Relaxed point defects in LaCuS2 (P21/c)

Each is one defect in a periodic cell, named by the atoms that it adds and removes. Nearby atoms may have rearranged, and its site needn't be the most stable one. Unless it was free, the lattice is the bulk crystal's, which may come from another functional.

One Cu vacancy (Cu15La16S32), relaxed in r2SCAN:
63
Lattice="-5.5837 7.31 -6.9128 -5.5837 -7.31 -6.9128 -7.6531 -21.9301 6.7903" pbc="T T T"
La -10.217 0.399 -11.752
Cu -8.827 -2.504 -10.761
S -12.284 -5.329 -10.391
S -9.156 -6.458 -8.811
S -8.118 -2.792 -8.501
La -10.763 -4.05 -8.327
Cu -15.939 -15.865 -7.33
Cu -9.315 -8.505 -7.309
Cu -9.362 -1.161 -7.334
S -12.772 -12.899 -7.011
S -11.579 -8.952 -6.966
S -6.202 -5.657 -6.903
S -6.17 1.608 -6.858
Cu -8.448 -6.154 -6.565
La -13.722 -17.868 -5.605
La -7.048 -10.586 -5.566
S -16.278 -19.184 -5.456
La -7.04 -3.244 -5.535
S -9.689 -11.833 -5.374
S -9.678 -4.51 -5.407
S -15.08 -15.319 -5.252
S -8.629 -8.165 -5.054
La -11.318 -14.232 -4.926
La -11.266 -6.907 -4.89
La -4.562 0.312 -4.8
Cu -9.873 -17.094 -3.879
Cu -9.865 -9.811 -3.898
S -12.124 -16.632 -3.551
S -13.34 -19.931 -3.524
S -13.333 -12.609 -3.527
S -5.493 -9.307 -3.492
S -6.713 -5.311 -3.491
S -5.616 -1.96 -3.462
Cu -15.583 -19.389 -3.18
Cu -8.962 -12.155 -3.154
Cu -8.972 -4.812 -3.17
La -14.177 -22.318 -2.175
La -7.572 -15.008 -2.124
La -7.564 -7.689 -2.13
S -10.185 -21.037 -1.985
S -10.211 -13.775 -1.979
S -3.574 -6.441 -1.894
S -9.136 -10.115 -1.656
S -9.159 -17.416 -1.645
La -11.794 -18.671 -1.456
La -5.131 -3.987 -1.474
S -2.468 -2.836 -1.495
La -11.769 -11.378 -1.45
Cu -10.37 -15.786 -0.455
S -12.605 -23.604 -0.109
S -12.619 -16.264 -0.124
S -6.029 -8.973 -0.074
S -7.239 -12.947 -0.037
Cu -9.435 -20.767 0.263
Cu -9.499 -13.438 0.264
Cu -2.861 -6.152 0.356
La -8.059 -17.877 1.296
S -10.706 -19.124 1.467
S -9.651 -15.489 1.788
S -3.093 -8.166 1.824
S -6.524 -16.613 3.377
Cu -9.999 -19.436 3.72
La -8.607 -22.344 4.718
